Relaxed structures: P63/m Ti3Se4(10-10) on Fm-3m LaTe(100)

3 cells of Ti3Se4(10-10) on 5 of LaTe(100), with [0001] along [01-3]; the film is strained by +3.7% and −4.5% in the plane and +0.4% along its normal. The learned potential PET-MAD placed the film on the substrate, for up to three pairs of terminations. DFT then relaxed up to 6 Å on each side of the interface, with the rest of the substrate held and the rest of the film rigid, and the same atoms of each slab alone.

The interface (20 La, 48 Se, 20 Te and 36 Ti atoms), relaxed in r2SCAN+rVV10:
124
Lattice="4.5725 9.1449 0 -9.1449 4.5725 0 0 0 43.2" pbc="T T F"
Te -9.13 4.565 7.56
Te -4.557 4.565 7.56
Te 0.015 4.565 7.56
Te -4.557 9.137 7.56
Te 0.015 9.137 7.56
La -2.271 2.28 7.972
La -6.843 6.853 7.972
La -2.271 6.853 7.972
La 2.302 6.853 7.972
La -2.271 11.425 7.972
La -4.565 4.566 10.892
La 0.008 4.566 10.892
La -4.565 9.139 10.892
La 0.008 9.139 10.892
La -4.565 13.711 10.892
Te -2.278 2.281 11.047
Te -6.85 6.853 11.047
Te -2.278 6.853 11.047
Te 2.295 6.853 11.047
Te -2.278 11.426 11.047
La -6.868 6.867 14.119
La -2.284 2.301 14.195
La -2.282 6.864 14.242
La 2.281 6.851 14.169
La -2.283 11.427 14.175
Te -0.008 4.581 14.302
Te -4.571 9.14 14.339
Te 0.006 9.149 14.347
Te 4.567 9.144 14.34
Te -4.573 4.58 14.351
Te -6.92 6.903 17.217
Te 2.233 6.885 17.311
Te -2.361 11.309 17.321
Te -2.27 2.376 17.384
Te -2.256 6.859 17.523
La -9.118 4.62 17.91
La -4.779 4.602 17.92
La 0.084 9.185 18.02
La -4.715 9.057 18.092
La 0.079 4.517 18.379
Se 0.654 1.865 20.316
Se 2.325 4.875 20.341
Se -4.811 6.505 20.407
Se 3.853 7.87 20.418
Se -6.33 3.554 20.497
Se -3.295 9.616 20.592
Se -3.082 1.827 20.818
Se -1.524 4.848 20.837
Se 0.01 7.954 20.756
Ti -2.413 7.232 21.071
Ti -3.959 4.171 21.209
Ti -0.929 10.348 21.203
Ti -0.878 0.728 21.979
Ti 0.695 3.775 21.992
Ti 2.229 6.821 22.013
Ti -6.716 5.623 22.055
Ti -5.203 8.578 22.124
Ti -3.618 11.726 22.173
Ti -0.607 8.225 23.243
Ti -3.639 2.12 23.313
Ti -2.116 5.188 23.297
Se -3.069 7.55 23.449
Se -1.124 2.775 23.507
Se -4.593 4.531 23.543
Se 0.406 5.827 23.493
Se 1.917 8.865 23.506
Se -1.542 10.601 23.556
Se -8.285 4.508 23.723
Se -6.768 7.501 23.737
Se -5.22 10.538 23.726
Ti -1.133 0.877 25.251
Ti 0.391 3.926 25.251
Ti 1.915 6.974 25.251
Se -3.371 1.991 25.911
Se -1.847 5.04 25.911
Se -0.322 8.088 25.911
Se 0.51 1.962 26.813
Se 2.034 5.01 26.813
Se 3.558 8.058 26.813
Ti -1.724 3.081 27.475
Ti -0.2 6.129 27.475
Ti 1.325 9.178 27.475
Se -3.726 4.088 28.928
Se -2.202 7.137 28.928
Se -0.677 10.185 28.928
Se -1.789 1.207 29.245
Se -0.265 4.255 29.245
Se 1.259 7.303 29.245
Ti 0.746 1.863 29.445
Se -7.502 4.075 29.381
Ti 2.27 4.911 29.445
Se -5.978 7.124 29.381
Ti 3.795 7.96 29.445
Se -4.454 10.172 29.381
Ti -5.294 2.977 30.538
Ti -3.77 6.026 30.538
Ti -2.246 9.074 30.538
Ti -2.114 3.281 30.774
Ti -0.59 6.329 30.774
Ti 0.934 9.377 30.774
Ti -8.165 4.409 31.823
Ti -6.641 7.457 31.823
Ti -5.117 10.506 31.823
Se 0.078 2.189 31.91
Se 1.603 5.238 31.91
Se 3.127 8.286 31.91
Se -5.639 5.051 32.041
Se -4.115 8.1 32.041
Se -2.591 11.148 32.041
Se -3.698 2.17 32.373
Se -2.174 5.218 32.373
Se -0.65 8.266 32.373
Ti -5.683 3.166 33.841
Ti -4.159 6.214 33.841
Ti -2.635 9.262 33.841
Se -7.989 4.317 34.482
Se -6.465 7.366 34.482
Se -4.941 10.414 34.482
Se -3.952 4.206 35.44
Se -2.428 7.254 35.44
Se -0.904 10.302 35.44
Ti -6.063 5.262 35.687
Ti -4.539 8.311 35.687
Ti -3.015 11.359 35.687

The strained slab of P63/m Ti3Se4(10-10) alone (48 Se and 36 Ti atoms), relaxed in r2SCAN+rVV10:
84
Lattice="4.5725 9.1449 0 -9.1449 4.5725 0 0 0 28.8" pbc="T T F"
Se 0.725 1.858 6.747
Se 2.249 4.906 6.747
Se 3.773 7.955 6.747
Se -6.388 3.509 6.811
Se -4.864 6.557 6.811
Se -3.34 9.605 6.811
Se -3.126 1.877 7.168
Se -1.602 4.926 7.168
Se -0.078 7.974 7.168
Ti -4.021 4.23 7.487
Ti -2.497 7.279 7.486
Ti -0.973 10.327 7.487
Ti -0.897 0.764 8.307
Ti 0.627 3.812 8.307
Ti 2.151 6.861 8.307
Ti -6.702 5.571 8.41
Ti -5.178 8.62 8.41
Ti -3.654 11.668 8.41
Ti -3.664 2.147 9.676
Ti -2.14 5.196 9.676
Ti -0.616 8.244 9.676
Se -1.156 2.799 9.856
Se -4.612 4.526 9.854
Se 0.368 5.847 9.857
Se -3.087 7.575 9.854
Se 1.892 8.895 9.857
Se -1.563 10.623 9.854
Se -8.323 4.477 10.023
Se -6.799 7.525 10.023
Se -5.275 10.573 10.023
Ti -1.148 0.89 11.605
Ti 0.376 3.938 11.605
Ti 1.9 6.987 11.605
Se -3.385 2.004 12.265
Se -1.861 5.052 12.265
Se -0.337 8.101 12.265
Se 0.496 1.974 13.167
Se 2.02 5.023 13.167
Se 3.544 8.071 13.167
Ti -1.738 3.094 13.829
Ti -0.214 6.142 13.829
Ti 1.31 9.19 13.829
Se -3.74 4.101 15.282
Se -2.216 7.149 15.282
Se -0.692 10.198 15.282
Se -1.803 1.22 15.599
Se -0.279 4.268 15.599
Se 1.245 7.316 15.599
Se -7.516 4.088 15.734
Se -5.992 7.137 15.734
Se -4.468 10.185 15.734
Ti 0.732 1.876 15.799
Ti 2.256 4.924 15.799
Ti 3.78 7.972 15.799
Ti -5.308 2.99 16.891
Ti -3.784 6.038 16.891
Ti -2.26 9.087 16.891
Ti -2.128 3.293 17.128
Ti -0.604 6.342 17.128
Ti 0.92 9.39 17.128
Ti -8.18 4.422 18.177
Ti -6.656 7.47 18.177
Ti -5.131 10.518 18.177
Se 0.064 2.202 18.264
Se 1.588 5.25 18.264
Se 3.112 8.299 18.264
Se -5.653 5.064 18.395
Se -4.129 8.112 18.395
Se -2.605 11.161 18.395
Se -3.712 2.183 18.727
Se -2.188 5.231 18.727
Se -0.664 8.279 18.727
Ti -5.697 3.178 20.195
Ti -4.173 6.226 20.195
Ti -2.649 9.275 20.195
Se -8.004 4.33 20.836
Se -6.48 7.378 20.836
Se -4.955 10.427 20.836
Se -3.967 4.218 21.793
Se -2.442 7.267 21.793
Se -0.918 10.315 21.793
Ti -6.078 5.275 22.041
Ti -4.554 8.323 22.041
Ti -3.029 11.372 22.041

The interface (20 La, 48 Se, 20 Te and 36 Ti atoms), relaxed in r2SCAN+rVV10:
124
Lattice="4.5725 9.1449 0 -9.1449 4.5725 0 0 0 40.96" pbc="T T F"
Te -9.13 4.565 6.796
Te -4.557 4.565 6.796
Te 0.015 4.565 6.796
Te -4.557 9.137 6.796
Te 0.015 9.137 6.796
La -2.271 2.28 7.208
La -6.843 6.853 7.208
La -2.271 6.853 7.208
La 2.302 6.853 7.208
La -2.271 11.425 7.208
La -4.565 4.566 10.128
La 0.008 4.566 10.128
La -4.565 9.139 10.128
La 0.008 9.139 10.128
La -4.565 13.711 10.128
Te -2.278 2.281 10.283
Te -6.85 6.853 10.283
Te -2.278 6.853 10.283
Te 2.295 6.853 10.283
Te -2.278 11.426 10.283
Te 4.512 9.167 13.345
Te -0.016 4.587 13.41
La -6.913 6.856 13.384
La -2.273 6.902 13.439
Te -4.607 9.153 13.412
La -2.339 11.475 13.422
La -2.319 2.33 13.498
Te -4.581 4.616 13.509
La 2.263 6.861 13.588
Te -0.025 9.193 13.575
Te -6.957 6.718 16.523
La 4.073 9.092 16.54
Te -2.504 11.857 16.544
La -0.022 4.308 16.615
Te -1.873 6.764 16.605
La -4.152 8.978 16.685
Te -2.514 2.358 16.854
Te 2.321 6.463 16.858
La -4.478 4.869 16.955
La -0.353 9.467 16.96
Ti -6.489 8.52 18.713
Ti -7.528 5.179 18.785
Ti -4.633 11.21 18.764
Se -4.315 7.185 19.125
Se -2.405 9.993 19.296
Se -5.431 3.937 19.486
Se 4.228 8.783 19.975
Se 1.049 2.702 20.125
Se 2.603 5.83 20.263
Ti -4.322 9.184 20.722
Ti -5.877 6.058 20.821
Ti -2.751 12.139 20.826
Se -3.821 5.105 22.307
Se -2.324 8.135 22.308
Se -0.779 11.174 22.337
Se -7.293 4.901 22.597
Se -5.759 7.966 22.573
Se -4.219 11.009 22.594
Se -1.538 2.042 22.739
Se 1.509 8.153 22.749
Ti 0.885 2.728 22.821
Se -0.006 5.098 22.754
Ti 2.42 5.802 22.847
Ti 3.942 8.829 22.813
Ti -3.758 3.164 23.902
Ti -2.239 6.209 23.919
Ti -0.722 9.234 23.913
Ti -5.454 5.897 24.127
Ti -3.932 8.948 24.14
Ti -2.4 11.997 24.152
Ti -0.932 1.727 25.223
Ti 0.592 4.776 25.223
Ti 2.116 7.824 25.223
Se -7.651 6.994 25.29
Se -6.127 10.042 25.29
Se -4.603 13.09 25.29
Se -1.926 4.149 25.422
Se -0.402 7.197 25.422
Se 1.122 10.245 25.422
Se -5.396 3.967 25.745
Se -3.872 7.015 25.745
Se -2.348 10.064 25.745
Ti -3.388 2.973 27.191
Ti -1.864 6.022 27.191
Ti -0.34 9.07 27.191
Se -1.155 1.852 27.851
Se 0.369 4.9 27.851
Se 1.894 7.948 27.851
Se -3.507 4.939 28.753
Se -1.983 7.987 28.753
Se -0.459 11.035 28.753
Ti -1.271 3.823 29.415
Ti 0.253 6.872 29.415
Ti 1.777 9.92 29.415
Se 0.688 2.841 30.982
Se 2.212 5.89 30.982
Se 3.736 8.938 30.982
Se -6.274 4.417 31.117
Se -4.75 7.465 31.117
Se -3.225 10.513 31.117
Se -2.811 2.687 31.157
Se -1.286 5.735 31.157
Se 0.238 8.783 31.157
Ti -3.812 5.092 31.32
Ti -2.288 8.14 31.32
Ti -0.764 11.189 31.32
Ti -8.357 5.458 32.601
Ti -6.833 8.507 32.601
Ti -5.309 11.555 32.601
Ti -1.019 3.694 32.707
Ti 0.506 6.742 32.707
Ti 2.03 9.791 32.707
Ti -5.649 4.107 33.471
Ti -4.124 7.155 33.471
Ti -2.6 10.204 33.471
Se -3.24 4.805 33.836
Se -1.716 7.854 33.836
Se -0.192 10.902 33.836
Se -6.502 6.438 34.181
Se -4.978 9.486 34.181
Se -3.454 12.534 34.181
Se -0.938 1.75 34.26
Se 0.586 4.798 34.26
Se 2.11 7.847 34.26

The strained slab of P63/m Ti3Se4(10-10) alone (48 Se and 36 Ti atoms), relaxed in r2SCAN+rVV10:
84
Lattice="4.5725 9.1449 0 -9.1449 4.5725 0 0 0 28.8" pbc="T T F"
Ti -7.77 4.978 6.686
Ti -4.569 11.376 6.685
Ti -6.175 8.18 6.76
Se -5.592 4.101 6.97
Se -4.07 7.128 7
Se -2.56 10.163 6.97
Se 1.04 2.605 7.907
Se 2.613 5.754 7.907
Se 4.044 8.786 8.036
Ti -5.818 6.088 8.627
Ti -4.287 9.152 8.627
Ti -2.802 12.21 8.593
Se -3.823 5.109 10.116
Se -2.304 8.149 10.116
Se -0.783 11.204 10.128
Se -7.286 4.924 10.411
Se -5.759 7.972 10.404
Se -4.237 11.022 10.411
Se -1.546 2.063 10.569
Ti 0.888 2.738 10.622
Se -0.01 5.097 10.556
Ti 2.415 5.793 10.622
Se 1.496 8.148 10.569
Ti 3.917 8.849 10.641
Ti -3.763 3.176 11.718
Ti -2.242 6.22 11.72
Ti -0.719 9.263 11.718
Ti -5.457 5.915 11.95
Ti -3.933 8.966 11.95
Ti -2.416 12.016 11.958
Ti -0.933 1.741 13.033
Ti 0.591 4.79 13.033
Ti 2.115 7.838 13.033
Se -7.653 7.007 13.099
Se -6.128 10.056 13.099
Se -4.604 13.104 13.099
Se -1.928 4.162 13.232
Se -0.404 7.211 13.232
Se 1.121 10.259 13.232
Se -5.398 3.981 13.555
Se -3.874 7.029 13.555
Se -2.35 10.077 13.555
Ti -3.39 2.987 15.001
Ti -1.865 6.035 15.001
Ti -0.341 9.084 15.001
Se -1.156 1.866 15.661
Se 0.368 4.914 15.661
Se 1.892 7.962 15.661
Se -3.509 4.953 16.563
Se -1.984 8.001 16.563
Se -0.46 11.049 16.563
Ti -1.273 3.837 17.225
Ti 0.252 6.886 17.225
Ti 1.776 9.934 17.225
Se 0.686 2.855 18.792
Se 2.211 5.903 18.792
Se 3.735 8.952 18.792
Se -6.275 4.43 18.927
Se -4.751 7.479 18.927
Se -3.227 10.527 18.927
Se -2.812 2.701 18.966
Se -1.288 5.749 18.966
Se 0.236 8.797 18.966
Ti -3.814 5.106 19.13
Ti -2.29 8.154 19.13
Ti -0.766 11.203 19.13
Ti -8.359 5.472 20.411
Ti -6.835 8.521 20.411
Ti -5.311 11.569 20.411
Ti -1.02 3.708 20.517
Ti 0.504 6.756 20.517
Ti 2.028 9.804 20.517
Ti -5.65 4.121 21.281
Ti -4.126 7.169 21.281
Ti -2.602 10.218 21.281
Se -3.242 4.819 21.646
Se -1.718 7.867 21.646
Se -0.193 10.916 21.646
Se -6.503 6.452 21.991
Se -4.979 9.5 21.991
Se -3.455 12.548 21.991
Se -0.94 1.764 22.069
Se 0.585 4.812 22.069
Se 2.109 7.861 22.069

The interface (20 La, 48 Se, 20 Te and 36 Ti atoms), relaxed in r2SCAN+rVV10:
124
Lattice="4.5725 9.1449 0 -9.1449 4.5725 0 0 0 44.8" pbc="T T F"
Te -9.13 4.565 7.111
Te -4.557 4.565 7.111
Te 0.015 4.565 7.111
Te -4.557 9.137 7.111
Te 0.015 9.137 7.111
La -2.271 2.28 7.524
La -6.843 6.853 7.524
La -2.271 6.853 7.524
La 2.302 6.853 7.524
La -2.271 11.425 7.524
La -4.565 4.566 10.444
La 0.008 4.566 10.444
La -4.565 9.139 10.444
La 0.008 9.139 10.444
La -4.565 13.711 10.444
Te -2.278 2.281 10.599
Te -6.85 6.853 10.599
Te -2.278 6.853 10.599
Te 2.295 6.853 10.599
Te -2.278 11.426 10.599
Te -0.048 4.581 13.681
La -6.91 6.872 13.709
La 2.235 6.863 13.734
Te -0.029 9.168 13.69
La -2.315 11.454 13.706
La -2.314 6.886 13.753
La -2.328 2.304 13.866
Te -4.61 4.602 13.94
Te 4.529 9.15 13.94
Te -4.611 9.163 13.875
La -0.141 4.609 16.812
La -0.004 9.18 16.825
Te 2.13 6.866 16.944
Te -7.074 6.962 16.854
Te -2.218 11.396 16.862
Te -2.287 6.931 16.998
Te -2.356 2.321 17.228
La -4.651 9.201 17.363
La -4.766 4.849 17.477
La -4.529 13.525 17.485
Se -6.891 4.562 19.574
Se -4.803 11.143 19.635
Se -4.679 7.318 19.657
Ti -4.779 9.231 21.305
Ti -6.156 6.212 21.358
Ti -3.317 12.259 21.378
Se -2.845 8.324 22.649
Se -1.354 11.31 22.619
Se -4.333 5.19 22.657
Se -7.915 5.114 22.895
Se -6.417 8.168 22.891
Se -2.115 2.179 22.997
Se -0.597 5.249 22.992
Se 0.941 8.295 23
Se -4.877 11.164 22.99
Ti 0.278 2.902 23.284
Ti 1.809 5.956 23.31
Ti 3.35 8.975 23.283
Ti -4.302 3.242 24.246
Ti -2.745 6.353 24.233
Ti -1.228 9.385 24.251
Ti -6.031 6.068 24.436
Ti -4.526 9.084 24.473
Ti -2.979 12.161 24.461
Ti -1.483 1.891 25.501
Ti 0.03 4.93 25.497
Ti 1.565 7.968 25.506
Se 0.962 2.567 25.684
Se -2.467 4.276 25.725
Se 2.475 5.601 25.716
Se -0.93 7.322 25.737
Se 4.01 8.667 25.696
Se 0.6 10.363 25.741
Se -5.937 4.1 26.046
Se -4.413 7.148 26.046
Se -2.889 10.196 26.046
Ti -3.929 3.106 27.493
Ti -2.405 6.154 27.493
Ti -0.88 9.203 27.493
Se -1.695 1.985 28.152
Se -0.171 5.033 28.152
Se 1.353 8.081 28.152
Se -4.048 5.072 29.054
Se -2.523 8.12 29.054
Se -0.999 11.168 29.054
Ti -1.812 3.956 29.716
Ti -0.288 7.004 29.716
Ti 1.237 10.053 29.716
Se 0.195 2.959 31.17
Se 1.72 6.007 31.17
Se 3.244 9.055 31.17
Se -3.272 2.779 31.486
Se -1.748 5.828 31.486
Se -0.224 8.876 31.486
Se -6.694 4.503 31.622
Se -5.17 7.551 31.622
Se -3.646 10.599 31.622
Ti -4.254 5.183 31.721
Ti -2.73 8.231 31.721
Ti -1.206 11.279 31.721
Ti 0.261 1.02 32.813
Ti 1.785 4.068 32.813
Ti 3.309 7.117 32.813
Ti -1.424 3.765 32.98
Ti 0.1 6.813 32.98
Ti 1.624 9.861 32.98
Ti -5.986 4.145 33.927
Ti -4.461 7.193 33.927
Ti -2.937 10.241 33.927
Se -3.599 4.854 34.231
Se -2.075 7.903 34.231
Se -0.551 10.951 34.231
Se -6.934 6.524 34.427
Se -5.41 9.573 34.427
Se -3.886 12.621 34.427
Se -1.426 1.861 34.611
Se 0.098 4.91 34.611
Se 1.622 7.958 34.611
Ti 0.384 0.959 36.031
Ti 1.908 4.008 36.031
Ti 3.432 7.056 36.031
Se 0.924 2.596 37.715
Se 2.448 5.645 37.715
Se 3.972 8.693 37.715

The strained slab of P63/m Ti3Se4(10-10) alone (48 Se and 36 Ti atoms), relaxed in r2SCAN+rVV10:
84
Lattice="4.5725 9.1449 0 -9.1449 4.5725 0 0 0 32" pbc="T T F"
Se -6.734 4.498 6.95
Se -5.219 7.551 6.948
Se -3.749 10.627 6.941
Ti -6.214 6.143 8.618
Ti -4.696 9.193 8.618
Ti -3.17 12.245 8.618
Se -4.381 5.228 10.001
Se -2.859 8.279 9.999
Se -1.336 11.324 10
Se -7.982 5.122 10.245
Se -6.458 8.17 10.246
Se -4.932 11.218 10.251
Se -2.164 2.214 10.388
Se -0.64 5.263 10.388
Se 0.884 8.311 10.389
Ti 0.227 2.923 10.697
Ti 1.753 5.972 10.698
Ti 3.276 9.019 10.698
Ti -4.33 3.296 11.616
Ti -2.805 6.347 11.616
Ti -1.282 9.394 11.617
Ti -6.063 6.066 11.793
Ti -4.539 9.114 11.795
Ti -3.014 12.163 11.794
Ti -1.52 1.894 12.872
Ti 0.004 4.941 12.872
Ti 1.529 7.99 12.873
Se 0.934 2.571 13.075
Se -2.503 4.291 13.105
Se 2.458 5.619 13.076
Se -0.978 7.339 13.106
Se 3.982 8.668 13.076
Se 0.545 10.387 13.106
Se -5.999 4.126 13.406
Se -4.475 7.175 13.406
Se -2.951 10.223 13.406
Ti -3.991 3.133 14.853
Ti -2.467 6.181 14.853
Ti -0.942 9.229 14.853
Se -1.757 2.011 15.512
Se -0.233 5.06 15.512
Se 1.291 8.108 15.512
Se -4.11 5.098 16.415
Se -2.586 8.147 16.415
Se -1.061 11.195 16.415
Ti -1.874 3.983 17.077
Ti -0.35 7.031 17.077
Ti 1.175 10.08 17.077
Se 0.133 2.986 18.53
Se 1.657 6.034 18.53
Se 3.182 9.082 18.53
Se -3.334 2.806 18.847
Se -1.81 5.854 18.847
Se -0.286 8.903 18.847
Se -6.756 4.529 18.982
Se -5.232 7.578 18.982
Se -3.708 10.626 18.982
Ti -4.316 5.209 19.081
Ti -2.792 8.258 19.081
Ti -1.268 11.306 19.081
Ti 0.199 1.047 20.173
Ti 1.723 4.095 20.173
Ti 3.247 7.143 20.173
Ti -1.486 3.791 20.34
Ti 0.038 6.84 20.34
Ti 1.562 9.888 20.34
Ti -6.048 4.171 21.288
Ti -4.523 7.22 21.288
Ti -2.999 10.268 21.288
Se -3.661 4.881 21.591
Se -2.137 7.93 21.591
Se -0.613 10.978 21.591
Se -6.997 6.551 21.787
Se -5.472 9.6 21.787
Se -3.948 12.648 21.787
Se -1.488 1.888 21.971
Se 0.036 4.936 21.971
Se 1.56 7.985 21.971
Ti 0.322 0.986 23.391
Ti 1.846 4.034 23.391
Ti 3.37 7.083 23.391
Se 0.862 2.623 25.076
Se 2.386 5.671 25.076
Se 3.91 8.72 25.076
